Relaxed structures from a DFT study of Ag on Al's site in AlN (P63mc)

They can include metastable forms and reference structures, such as a clean host or a free molecule. Learned potentials proposed many of the starting structures, and made any amorphous part.

A periodic cell (AgAl149N150, charge -2), relaxed in DD-r2SCAN (23.6% exact exchange):
300
Lattice="15.468 0 0 -7.734 13.3956 0 0 0 14.8518" pbc="T T T"
Al 3.092 1.79 0.002
Al -1.539 4.473 0.004
Al 1.548 4.464 0.002
Al 4.636 4.464 0.002
Al 7.724 4.473 0.004
Al -3.093 7.143 -0.001
Al -0.004 7.133 0.004
Al 6.188 7.133 0.004
Al 9.277 7.143 -0.001
Al -4.642 9.826 -0.001
Al -6.177 12.507 0.004
Al -3.106 12.507 0.004
Ag 3.092 12.502 0.121
N 0 1.787 1.894
N 3.092 1.789 1.895
N 6.185 1.787 1.894
N 9.275 1.797 1.9
N 12.378 1.797 1.9
N -1.541 4.47 1.898
N 1.548 4.464 1.895
N 4.637 4.464 1.895
N 7.725 4.47 1.898
N 10.826 4.468 1.892
N -3.094 7.144 1.893
N -0.002 7.136 1.898
N 3.092 7.143 1.894
N 6.186 7.136 1.898
N 9.279 7.144 1.893
N -4.642 9.824 1.893
N -1.55 9.822 1.892
N 1.539 9.814 1.9
N 4.646 9.814 1.9
N 7.735 9.822 1.892
N -6.181 12.507 1.898
N -3.103 12.507 1.898
N -0.013 12.502 1.9
N 6.197 12.502 1.9
N 3.092 12.503 2.357
Al 1.544 0.894 2.475
Al 4.64 0.894 2.475
Al 7.742 0.888 2.472
Al 10.826 0.91 2.514
Al 13.91 0.888 2.472
Al -0.001 3.571 2.475
Al 3.092 3.572 2.477
Al 6.186 3.571 2.475
Al 9.277 3.573 2.472
Al 12.375 3.573 2.472
Al 10.826 6.25 2.471
Al -1.548 6.251 2.478
Al 1.547 6.252 2.475
Al 4.637 6.252 2.475
Al 7.732 6.251 2.478
Al -3.094 8.931 2.471
Al -0.001 8.928 2.472
Al 3.092 8.942 2.472
Al 6.185 8.928 2.472
Al 9.278 8.931 2.471
Al -4.642 11.61 2.478
Al -1.55 11.612 2.472
Al 1.531 11.601 2.514
Al 4.654 11.601 2.514
Al 7.734 11.612 2.472
N 1.548 0.895 4.368
N 4.636 0.895 4.368
N 7.729 0.895 4.371
N 13.923 0.895 4.371
N 10.826 0.962 4.419
N 0.001 3.574 4.368
N 3.092 3.572 4.369
N 6.183 3.574 4.368
N 9.273 3.587 4.368
N 12.38 3.587 4.368
N 1.545 6.248 4.368
N 4.639 6.248 4.368
N -1.55 6.253 4.37
N 7.734 6.253 4.37
N 10.826 6.255 4.366
N -3.098 8.929 4.366
N -0.011 8.917 4.368
N 3.092 8.927 4.371
N 6.195 8.917 4.368
N 9.282 8.929 4.366
N -4.642 11.608 4.37
N -1.564 11.608 4.368
N 1.486 11.575 4.419
N 4.699 11.575 4.419
N 7.749 11.608 4.368
Al 3.092 12.503 4.805
Al -0.001 1.786 4.947
Al 6.186 1.786 4.947
Al -1.546 4.469 4.95
Al 7.731 4.469 4.95
Al 10.826 4.467 4.946
Al -0.003 7.141 4.95
Al 3.092 7.144 4.947
Al 6.188 7.141 4.95
Al -1.549 9.823 4.946
Al 7.734 9.823 4.946
Al -6.185 12.503 4.95
Al -3.099 12.503 4.95
Al 3.092 1.787 4.952
Al 9.273 1.801 4.96
Al 12.379 1.801 4.96
Al 1.546 4.465 4.952
Al 4.639 4.465 4.952
Al -3.096 7.145 4.95
Al 9.28 7.145 4.95
Al -4.642 9.823 4.95
Al 1.536 9.811 4.96
Al 4.649 9.811 4.96
Al -0.017 12.501 4.96
Al 6.202 12.501 4.96
N 0.006 1.791 6.837
N 3.092 1.788 6.843
N 6.178 1.791 6.837
N 9.267 1.797 6.847
N 12.385 1.797 6.847
N -1.545 4.469 6.841
N 1.547 4.465 6.842
N 4.638 4.465 6.843
N 7.729 4.469 6.841
N 10.826 4.47 6.838
N -3.096 7.145 6.843
N -0.002 7.14 6.841
N 3.092 7.136 6.837
N 6.187 7.14 6.841
N 9.28 7.145 6.843
N -4.642 9.823 6.843
N -1.552 9.822 6.838
N 1.542 9.808 6.847
N 4.642 9.808 6.847
N 7.736 9.822 6.838
N -6.184 12.504 6.841
N -3.099 12.504 6.841
N -0.016 12.508 6.847
N 3.092 12.503 6.779
N 6.201 12.508 6.847
Al 1.546 0.893 7.426
Al 4.639 0.893 7.426
Al 7.727 0.896 7.42
Al 10.826 0.881 7.385
Al 13.925 0.896 7.42
Al -0.001 3.573 7.426
Al 3.092 3.572 7.428
Al 6.186 3.573 7.426
Al 9.279 3.576 7.425
Al 12.373 3.576 7.425
Al -1.548 6.251 7.428
Al 1.545 6.251 7.426
Al 4.639 6.251 7.426
Al 7.732 6.251 7.428
Al 10.826 6.251 7.429
Al -3.094 8.931 7.429
Al -0.004 8.929 7.425
Al 3.092 8.924 7.42
Al 6.189 8.929 7.425
Al 9.279 8.931 7.429
Al -4.642 11.61 7.428
Al -1.551 11.608 7.425
Al 1.556 11.616 7.385
Al 4.628 11.616 7.385
Al 7.736 11.608 7.425
N 1.547 0.893 9.316
N 4.638 0.893 9.316
N 7.724 0.898 9.299
N 10.826 0.893 9.283
N 13.928 0.898 9.299
N 0 3.573 9.316
N 3.092 3.572 9.318
N 6.185 3.573 9.316
N 9.28 3.581 9.309
N 12.373 3.581 9.309
N -1.549 6.252 9.317
N 1.545 6.25 9.316
N 4.64 6.25 9.316
N 7.733 6.252 9.317
N 10.826 6.252 9.32
N -3.096 8.93 9.319
N -0.009 8.927 9.309
N 3.092 8.921 9.299
N 6.193 8.927 9.309
N 9.28 8.93 9.32
N -4.642 11.609 9.317
N -1.555 11.605 9.309
N 1.546 11.61 9.283
N 4.639 11.61 9.283
N 7.74 11.605 9.309
Al -0.004 1.785 9.903
Al 3.092 1.785 9.904
Al 6.188 1.785 9.903
Al 9.279 1.783 9.88
Al 12.373 1.783 9.88
Al -1.55 4.464 9.905
Al 1.544 4.466 9.904
Al 4.64 4.466 9.904
Al 7.735 4.464 9.905
Al 10.826 4.462 9.908
Al -3.095 7.144 9.907
Al -0.001 7.147 9.905
Al 3.092 7.147 9.903
Al 6.186 7.147 9.905
Al 9.279 7.144 9.907
Al -4.642 9.824 9.907
Al -1.545 9.825 9.908
Al 1.548 9.825 9.88
Al 4.637 9.825 9.88
Al 7.73 9.825 9.908
Al -6.191 12.502 9.905
Al -3.093 12.502 9.905
Al 0.001 12.504 9.88
Al 3.092 12.503 9.888
Al 6.183 12.504 9.88
N 0.004 1.789 11.791
N 3.092 1.787 11.793
N 6.18 1.789 11.791
N 9.262 1.793 11.751
N 12.39 1.793 11.751
N -1.546 4.467 11.79
N 1.546 4.465 11.793
N 4.638 4.465 11.793
N 7.73 4.467 11.791
N 10.826 4.463 11.796
N -3.095 7.145 11.796
N -0.002 7.142 11.791
N 3.092 7.138 11.791
N 6.186 7.142 11.791
N 9.28 7.145 11.796
N -4.642 9.823 11.796
N -1.546 9.825 11.796
N 1.548 9.805 11.751
N 4.636 9.805 11.751
N 7.73 9.825 11.796
N -6.186 12.504 11.79
N -3.097 12.504 11.79
N -0.016 12.514 11.751
N 3.092 12.503 11.767
N 6.2 12.514 11.751
Al 1.544 0.892 12.379
Al 4.641 0.892 12.379
Al 7.741 0.889 12.368
Al 10.826 0.906 12.374
Al 13.912 0.889 12.368
Al -0.003 3.571 12.379
Al 3.092 3.572 12.378
Al 6.188 3.571 12.379
Al 9.278 3.559 12.386
Al 12.374 3.559 12.386
Al 10.826 6.247 12.384
Al -1.546 6.25 12.381
Al 1.545 6.254 12.379
Al 4.639 6.254 12.379
Al 7.731 6.25 12.381
Al -3.091 8.933 12.383
Al 0.011 8.936 12.386
Al 3.092 8.94 12.368
Al 6.174 8.937 12.386
Al 9.275 8.933 12.384
Al -4.642 11.612 12.381
Al -1.537 11.617 12.386
Al 1.535 11.603 12.373
Al 4.65 11.603 12.373
Al 7.721 11.617 12.386
N 10.826 1.183 14.16
N 1.293 11.464 14.159
N 4.891 11.465 14.159
N 1.551 0.899 14.271
N 4.633 0.899 14.271
N 7.723 0.899 14.261
N 13.929 0.899 14.261
N 0.007 3.575 14.271
N 3.092 3.572 14.269
N 6.178 3.575 14.271
N 9.249 3.611 14.272
N 12.403 3.611 14.272
N 1.548 6.244 14.271
N 4.637 6.244 14.271
N -1.547 6.251 14.27
N 7.731 6.251 14.27
N 10.826 6.254 14.272
N -3.098 8.929 14.272
N -0.02 8.885 14.272
N 3.092 8.92 14.261
N 6.205 8.885 14.272
N 9.282 8.929 14.272
N -4.642 11.611 14.27
N -1.597 11.616 14.272
N 7.782 11.616 14.272
Al -0.006 1.784 14.85
Al 6.191 1.784 14.85
Al 9.286 1.799 14.845
Al 12.366 1.799 14.845
Al 10.826 4.455 14.844
Al 3.092 7.15 14.85
Al -1.539 9.829 14.844
Al 1.531 9.824 14.845
Al 4.653 9.824 14.845
Al 7.723 9.829 14.844
Al -0.009 12.491 14.845
Al 6.193 12.491 14.845

A periodic cell (AgAl149N150, net moment 2 μB), relaxed in r2SCAN:
300
Lattice="15.5355 0 0 -7.7677 13.4541 0 0 0 14.9367" pbc="T T T"
Al -0.004 1.792 -0.001
Al 3.102 1.796 0.001
Al 6.203 1.802 0.001
Al 12.437 1.835 0.005
Al 9.285 1.854 0.008
Al -1.545 4.498 0.003
Al 1.552 4.481 0.001
Al 4.653 4.481 0.002
Al 7.752 4.502 0.005
Al -3.106 7.179 0
Al 0 7.167 0.003
Al 3.108 7.163 0
Al 6.221 7.154 0.005
Al 9.321 7.176 -0.001
Al 1.557 9.822 0.014
Al 4.694 9.806 0.008
Al -4.658 9.867 0
Al -1.551 9.869 -0.001
Al 6.253 12.546 0.005
Al -6.199 12.559 0.003
Al -3.115 12.562 0.003
Al -0.037 12.583 0.014
N -0.004 1.793 1.901
N 3.104 1.794 1.901
N 6.211 1.795 1.903
N 9.31 1.808 1.91
N 12.428 1.802 1.905
N -1.551 4.489 1.904
N 1.552 4.483 1.901
N 4.656 4.483 1.902
N 7.759 4.49 1.906
N 10.873 4.488 1.901
N -3.105 7.178 1.901
N 0.001 7.174 1.903
N 3.106 7.173 1.903
N 6.214 7.167 1.906
N 9.32 7.176 1.901
N -4.659 9.868 1.901
N -1.551 9.869 1.901
N 1.555 9.862 1.907
N 4.667 9.851 1.91
N 7.769 9.864 1.901
N -6.21 12.558 1.904
N -3.108 12.56 1.903
N -0.004 12.562 1.907
N 6.221 12.554 1.905
N 3.109 12.559 2.119
Al 1.551 0.897 2.491
Al 4.657 0.899 2.492
Al 7.765 0.903 2.499
Al 10.868 0.939 2.512
Al 13.978 0.896 2.493
Al -0.001 3.587 2.491
Al 3.104 3.587 2.492
Al 6.21 3.59 2.493
Al 9.316 3.601 2.495
Al 12.429 3.597 2.492
Al -1.554 6.281 2.493
Al 1.553 6.276 2.492
Al 4.659 6.275 2.493
Al 7.768 6.28 2.495
Al 10.875 6.282 2.489
Al -3.106 8.971 2.489
Al -0.003 8.965 2.494
Al 3.111 8.965 2.499
Al 6.222 8.959 2.495
Al 9.324 8.969 2.489
Al 1.524 11.644 2.517
Al 4.693 11.635 2.512
Al -4.66 11.66 2.493
Al -1.559 11.661 2.494
Al 7.776 11.657 2.492
N 1.552 0.897 4.391
N 4.658 0.898 4.391
N 7.765 0.898 4.398
N 10.873 0.912 4.411
N 13.98 0.897 4.394
N -0.001 3.588 4.391
N 3.105 3.587 4.391
N 6.212 3.589 4.392
N 9.319 3.594 4.394
N 12.428 3.592 4.392
N -1.554 6.28 4.392
N 1.552 6.277 4.391
N 4.66 6.277 4.392
N 7.769 6.28 4.393
N 10.875 6.281 4.389
N -3.106 8.971 4.389
N -0.001 8.968 4.393
N 3.107 8.968 4.398
N 6.217 8.966 4.394
N 9.323 8.97 4.389
N -4.66 11.66 4.392
N -1.556 11.661 4.393
N 1.542 11.654 4.412
N 4.672 11.652 4.411
N 7.771 11.659 4.392
Al 0 1.794 4.98
Al 3.105 1.794 4.981
Al 6.209 1.796 4.981
Al 9.315 1.802 4.989
Al 12.432 1.801 4.987
Al -1.553 4.487 4.98
Al 1.552 4.484 4.981
Al 4.658 4.484 4.981
Al 7.765 4.487 4.981
Al 10.874 4.489 4.98
Al -3.108 7.177 4.98
Al -0.001 7.174 4.981
Al 3.106 7.171 4.981
Al 6.214 7.173 4.981
Al 9.322 7.177 4.98
Al -4.66 9.866 4.98
Al -1.555 9.866 4.981
Al 1.552 9.86 4.991
Al 4.664 9.858 4.989
Al 7.77 9.865 4.98
Al -6.213 12.558 4.98
Al -3.109 12.558 4.981
Al -0.007 12.56 4.99
Al 3.108 12.558 4.972
Al 6.221 12.558 4.987
N 0 1.795 6.878
N 3.105 1.794 6.88
N 6.21 1.796 6.879
N 9.318 1.797 6.885
N 12.429 1.797 6.885
N -1.553 4.486 6.879
N 1.552 4.484 6.88
N 4.658 4.484 6.88
N 7.765 4.486 6.879
N 10.874 4.488 6.878
N -3.107 7.177 6.88
N 0 7.175 6.88
N 3.106 7.172 6.879
N 6.213 7.173 6.879
N 9.322 7.176 6.88
N -4.66 9.867 6.88
N -1.555 9.866 6.879
N 1.552 9.865 6.887
N 4.661 9.863 6.885
N 7.77 9.866 6.878
N -6.214 12.558 6.879
N -3.108 12.558 6.88
N -0.002 12.558 6.887
N 3.107 12.558 6.877
N 6.217 12.558 6.885
Al 1.552 0.897 7.469
Al 4.658 0.898 7.469
Al 7.763 0.901 7.467
Al 10.874 0.897 7.468
Al 13.984 0.899 7.468
Al -0.001 3.588 7.469
Al 3.105 3.587 7.47
Al 6.212 3.589 7.469
Al 9.32 3.593 7.468
Al 12.427 3.592 7.469
Al -1.555 6.279 7.469
Al 1.552 6.277 7.469
Al 4.66 6.277 7.469
Al 7.768 6.279 7.469
Al 10.875 6.28 7.47
Al -3.108 8.97 7.47
Al -0.003 8.968 7.469
Al 3.107 8.964 7.467
Al 6.218 8.967 7.468
Al 9.322 8.969 7.47
Al -4.661 11.66 7.469
Al -1.557 11.659 7.469
Al 1.555 11.662 7.47
Al 4.66 11.661 7.468
Al 7.77 11.658 7.469
N 1.552 0.897 9.369
N 4.658 0.897 9.368
N 7.761 0.901 9.361
N 10.873 0.898 9.371
N 13.983 0.898 9.364
N -0.002 3.587 9.369
N 3.105 3.587 9.369
N 6.212 3.589 9.367
N 9.32 3.595 9.363
N 12.427 3.593 9.366
N -1.555 6.28 9.368
N 1.552 6.277 9.368
N 4.66 6.277 9.367
N 7.768 6.28 9.366
N 10.875 6.28 9.37
N -3.107 8.97 9.37
N -0.003 8.968 9.367
N 3.106 8.963 9.361
N 6.219 8.966 9.363
N 9.322 8.97 9.37
N -4.661 11.66 9.368
N -1.557 11.659 9.367
N 1.556 11.662 9.375
N 4.66 11.659 9.371
N 7.771 11.657 9.366
Al 9.313 1.801 9.945
Al 12.432 1.799 9.95
Al 1.555 9.859 9.946
Al 4.662 9.857 9.945
Al -0.006 12.563 9.946
Al 6.219 12.559 9.95
Al -0.001 1.794 9.96
Al 3.104 1.794 9.959
Al 6.21 1.796 9.958
Al -1.554 4.486 9.958
Al 1.551 4.484 9.959
Al 4.658 4.484 9.958
Al 7.765 4.487 9.956
Al 10.873 4.487 9.96
Al -3.108 7.176 9.959
Al -0.001 7.174 9.957
Al 3.106 7.172 9.958
Al 6.214 7.173 9.956
Al 9.321 7.176 9.959
Al -4.661 9.867 9.959
Al -1.554 9.867 9.959
Al 7.768 9.865 9.96
Al -6.214 12.557 9.958
Al -3.109 12.558 9.957
Al 3.112 12.561 9.963
N 9.301 1.808 11.833
N 12.437 1.804 11.842
N 4.661 9.843 11.833
N 1.557 9.855 11.84
N -0.009 12.567 11.84
N 6.226 12.561 11.842
N -0.002 1.794 11.86
N 3.103 1.794 11.858
N 6.207 1.797 11.857
N -1.552 4.489 11.856
N 1.551 4.483 11.858
N 4.656 4.483 11.857
N 7.761 4.488 11.853
N 10.872 4.486 11.86
N -3.107 7.177 11.859
N 0 7.174 11.856
N 3.105 7.169 11.857
N 6.213 7.169 11.853
N 9.321 7.176 11.858
N -4.659 9.867 11.859
N -1.551 9.869 11.86
N 7.767 9.865 11.86
N -6.211 12.558 11.856
N -3.109 12.559 11.856
N 3.115 12.563 11.885
Al 1.551 0.896 12.447
Al 4.657 0.898 12.447
Al 7.764 0.904 12.441
Al 10.864 0.938 12.426
Al 13.977 0.895 12.444
Al -0.003 3.587 12.447
Al 3.104 3.587 12.447
Al 6.211 3.591 12.446
Al 9.313 3.596 12.45
Al 12.429 3.594 12.448
Al -1.553 6.28 12.446
Al 1.552 6.276 12.447
Al 4.661 6.275 12.446
Al 7.766 6.279 12.447
Al 10.874 6.281 12.449
Al -3.106 8.971 12.449
Al 0.002 8.967 12.445
Al 3.111 8.963 12.441
Al 6.216 8.959 12.45
Al 9.322 8.969 12.449
Al 4.69 11.631 12.426
Al -4.66 11.661 12.447
Al -1.555 11.664 12.445
Al 1.539 11.653 12.4
Al 7.773 11.659 12.449
N 1.552 0.898 14.349
N 4.654 0.9 14.349
N 7.757 0.911 14.346
N 13.973 0.893 14.35
N 10.84 1.175 14.277
N -0.001 3.587 14.349
N 3.103 3.586 14.347
N 6.206 3.592 14.348
N 9.292 3.638 14.348
N 12.443 3.625 14.347
N -1.551 6.285 14.347
N 1.552 6.273 14.348
N 4.66 6.27 14.348
N 7.769 6.28 14.346
N 10.877 6.287 14.348
N 6.242 8.92 14.348
N -3.103 8.972 14.349
N -0.005 8.954 14.347
N 3.113 8.955 14.346
N 9.329 8.968 14.348
N 4.884 11.493 14.277
N 1.365 11.552 14.277
N -4.655 11.66 14.347
N -1.571 11.665 14.347
N 7.806 11.656 14.347
Al 10.869 4.493 14.933
Al 7.771 9.859 14.933
Ag 3.167 12.592 14.888

A periodic cell (AgAl149N150, charge -1, net moment 1 μB), relaxed in r2SCAN:
300
Lattice="15.5355 0 0 -7.7677 13.4541 0 0 0 14.9367" pbc="T T T"
Al 0.001 1.795 -0.001
Al 3.106 1.798 0.002
Al 6.212 1.795 -0.001
Al -1.543 4.496 0.005
Al 1.556 4.483 0.002
Al 4.657 4.483 0.002
Al 7.756 4.496 0.005
Al -3.107 7.175 -0.001
Al -0.005 7.16 0.005
Al 3.106 7.174 -0.001
Al 6.218 7.16 0.005
Al 9.319 7.175 -0.001
Al -4.661 9.868 -0.001
Al -6.199 12.561 0.005
Al -3.124 12.561 0.005
N 0.002 1.796 1.903
N 3.106 1.797 1.904
N 6.211 1.796 1.903
N 9.313 1.805 1.908
N 12.435 1.805 1.908
N -1.548 4.489 1.907
N 1.555 4.484 1.904
N 4.658 4.484 1.904
N 7.76 4.489 1.907
N 10.874 4.486 1.902
N -3.107 7.175 1.902
N -0.001 7.168 1.907
N 3.106 7.173 1.903
N 6.214 7.168 1.907
N 9.32 7.175 1.902
N -4.661 9.868 1.902
N -1.556 9.866 1.902
N 1.547 9.854 1.908
N 4.665 9.854 1.908
N 7.768 9.866 1.902
N -6.208 12.561 1.907
N -3.115 12.561 1.907
N -0.014 12.559 1.908
N 6.227 12.559 1.908
N 3.106 12.557 2.144
Al 1.553 0.899 2.491
Al 4.659 0.899 2.491
Al 7.768 0.896 2.489
Al 10.874 0.93 2.501
Al 13.98 0.896 2.489
Al 0.001 3.588 2.491
Al 3.106 3.588 2.492
Al 6.212 3.588 2.491
Al 9.317 3.594 2.489
Al 12.431 3.594 2.489
Al -1.554 6.279 2.494
Al 1.554 6.277 2.491
Al 4.659 6.277 2.491
Al 7.767 6.279 2.494
Al 10.874 6.279 2.487
Al -3.108 8.97 2.487
Al -0.004 8.964 2.489
Al 3.106 8.971 2.489
Al 6.217 8.964 2.489
Al 9.32 8.97 2.487
Al 1.525 11.644 2.501
Al 4.688 11.644 2.501
Al -4.661 11.66 2.494
Al -1.561 11.66 2.489
Al 7.774 11.66 2.489
N 1.554 0.898 4.392
N 4.658 0.898 4.392
N 7.765 0.898 4.394
N 10.874 0.917 4.409
N 13.983 0.898 4.394
N 0.001 3.589 4.392
N 3.106 3.588 4.393
N 6.212 3.589 4.392
N 9.319 3.594 4.392
N 12.43 3.594 4.392
N -1.556 6.279 4.394
N 1.553 6.277 4.392
N 4.66 6.277 4.392
N 7.768 6.279 4.394
N 10.874 6.28 4.389
N -3.109 8.969 4.389
N -0.005 8.965 4.392
N 3.106 8.968 4.394
N 6.217 8.965 4.392
N 9.322 8.969 4.389
N -4.661 11.659 4.394
N -1.56 11.659 4.392
N 1.536 11.651 4.409
N 4.677 11.651 4.409
N 7.773 11.659 4.392
Al 0 1.795 4.978
Al 3.106 1.794 4.981
Al 6.213 1.795 4.978
Al 9.317 1.8 4.983
Al 12.431 1.8 4.983
Al -1.553 4.486 4.98
Al 1.553 4.485 4.981
Al 4.66 4.485 4.981
Al 7.766 4.486 4.98
Al 10.874 4.487 4.978
Al -3.109 7.176 4.98
Al -0.001 7.174 4.98
Al 3.106 7.175 4.978
Al 6.214 7.174 4.98
Al 9.322 7.176 4.98
Al -4.661 9.865 4.98
Al -1.556 9.865 4.978
Al 1.55 9.861 4.983
Al 4.663 9.861 4.983
Al 7.769 9.865 4.978
Al -6.213 12.557 4.98
Al -3.109 12.557 4.98
Al -0.007 12.557 4.983
Al 3.106 12.557 4.954
Al 6.22 12.557 4.983
N 0.002 1.796 6.877
N 3.106 1.795 6.88
N 6.21 1.796 6.877
N 9.318 1.797 6.881
N 12.43 1.797 6.881
N -1.553 4.486 6.879
N 1.553 4.484 6.88
N 4.659 4.484 6.88
N 7.766 4.486 6.879
N 10.874 4.487 6.877
N -3.109 7.176 6.88
N -0.001 7.174 6.879
N 3.106 7.172 6.877
N 6.214 7.174 6.879
N 9.321 7.176 6.88
N -4.661 9.866 6.88
N -1.556 9.865 6.877
N 1.551 9.863 6.881
N 4.661 9.863 6.881
N 7.769 9.865 6.877
N -6.213 12.558 6.879
N -3.109 12.558 6.879
N -0.005 12.558 6.881
N 3.106 12.557 6.866
N 6.217 12.558 6.881
Al 1.553 0.897 7.469
Al 4.66 0.897 7.469
Al 7.764 0.899 7.465
Al 10.874 0.893 7.463
Al 13.984 0.899 7.465
Al -0.001 3.588 7.469
Al 3.106 3.588 7.47
Al 6.213 3.588 7.469
Al 9.321 3.59 7.468
Al 12.427 3.59 7.468
Al -1.554 6.279 7.469
Al 1.553 6.279 7.469
Al 4.66 6.279 7.469
Al 7.767 6.279 7.469
Al 10.874 6.279 7.471
Al -3.108 8.97 7.471
Al -0.003 8.969 7.468
Al 3.106 8.967 7.465
Al 6.216 8.969 7.468
Al 9.321 8.97 7.471
Al -4.661 11.66 7.469
Al -1.556 11.659 7.468
Al 1.556 11.662 7.463
Al 4.657 11.662 7.463
Al 7.769 11.659 7.468
N 1.554 0.897 9.367
N 4.659 0.897 9.367
N 7.762 0.9 9.357
N 10.874 0.895 9.364
N 13.986 0.9 9.357
N 0 3.588 9.367
N 3.106 3.588 9.369
N 6.213 3.588 9.367
N 9.321 3.593 9.363
N 12.427 3.593 9.363
N -1.555 6.279 9.367
N 1.553 6.278 9.367
N 4.66 6.278 9.367
N 7.768 6.279 9.367
N 10.874 6.279 9.371
N -3.108 8.969 9.371
N -0.005 8.967 9.363
N 3.106 8.964 9.357
N 6.218 8.967 9.363
N 9.321 8.969 9.371
N -4.661 11.66 9.367
N -1.558 11.658 9.363
N 1.555 11.661 9.364
N 4.658 11.661 9.364
N 7.771 11.658 9.363
Al 9.317 1.795 9.949
Al 12.431 1.795 9.949
Al 1.554 9.863 9.949
Al 4.659 9.863 9.949
Al -0.004 12.56 9.949
Al 6.216 12.56 9.949
Al -0.001 1.794 9.959
Al 3.106 1.793 9.96
Al 6.214 1.794 9.959
Al -1.555 4.485 9.959
Al 1.552 4.485 9.96
Al 4.66 4.485 9.96
Al 7.768 4.485 9.959
Al 10.874 4.483 9.963
Al -3.107 7.175 9.962
Al -0.001 7.176 9.959
Al 3.106 7.176 9.959
Al 6.214 7.176 9.959
Al 9.32 7.175 9.962
Al -4.661 9.867 9.962
Al -1.553 9.867 9.963
Al 7.765 9.867 9.963
Al -6.215 12.557 9.959
Al -3.108 12.557 9.959
Al 3.106 12.557 9.974
N 9.305 1.803 11.833
N 12.444 1.803 11.833
N 1.553 9.848 11.833
N 4.66 9.848 11.833
N -0.016 12.567 11.833
N 6.229 12.567 11.833
N 0.004 1.797 11.857
N 3.106 1.795 11.858
N 6.209 1.797 11.857
N -1.551 4.487 11.855
N 1.554 4.484 11.858
N 4.659 4.484 11.858
N 7.764 4.487 11.855
N 10.874 4.483 11.862
N -3.108 7.176 11.86
N -0.001 7.171 11.855
N 3.106 7.17 11.857
N 6.214 7.171 11.855
N 9.32 7.176 11.86
N -4.661 9.867 11.86
N -1.553 9.867 11.862
N 7.766 9.867 11.862
N -6.211 12.559 11.855
N -3.112 12.559 11.855
N 3.106 12.557 11.884
Al 1.553 0.897 12.449
Al 4.66 0.897 12.449
Al 7.769 0.896 12.445
Al 10.874 0.929 12.45
Al 13.98 0.896 12.445
Al -0.001 3.588 12.449
Al 3.106 3.588 12.448
Al 6.214 3.588 12.449
Al 1.552 6.279 12.449
Al 4.66 6.279 12.449
Al 3.106 8.971 12.445
Al 1.525 11.644 12.45
Al 4.687 11.644 12.45
Al 9.316 3.586 12.456
Al 12.432 3.586 12.456
Al -1.553 6.278 12.45
Al 7.765 6.278 12.45
Al 10.874 6.277 12.453
Al -3.106 8.97 12.453
Al 0.003 8.967 12.456
Al 6.21 8.967 12.456
Al 9.319 8.97 12.453
Al -4.661 11.662 12.45
Al -1.555 11.665 12.456
Al 7.767 11.665 12.456
N 1.559 0.902 14.35
N 4.654 0.902 14.35
N 7.757 0.903 14.346
N 13.991 0.903 14.346
N 10.874 1.192 14.272
N 0.006 3.591 14.35
N 3.106 3.588 14.348
N 6.206 3.591 14.35
N -1.554 6.278 14.349
N 1.554 6.271 14.35
N 4.659 6.271 14.35
N 7.767 6.278 14.349
N 3.106 8.958 14.346
N 1.297 11.513 14.272
N 4.916 11.513 14.272
N -4.661 11.661 14.349
N 9.292 3.631 14.351
N 12.457 3.631 14.351
N 10.874 6.283 14.351
N -0.024 8.923 14.351
N 6.236 8.923 14.351
N -3.111 8.967 14.351
N 9.324 8.967 14.351
N -1.606 11.664 14.351
N 7.819 11.664 14.351
Al 9.31 1.826 14.935
Al 12.439 1.826 14.935
Al 10.874 4.481 14.93
Al 1.531 9.841 14.935
Al 4.682 9.841 14.935
Al -1.551 9.868 14.93
Al 7.764 9.868 14.93
Al -0.034 12.551 14.935
Ag 3.106 12.557 14.926
Al 6.246 12.551 14.935
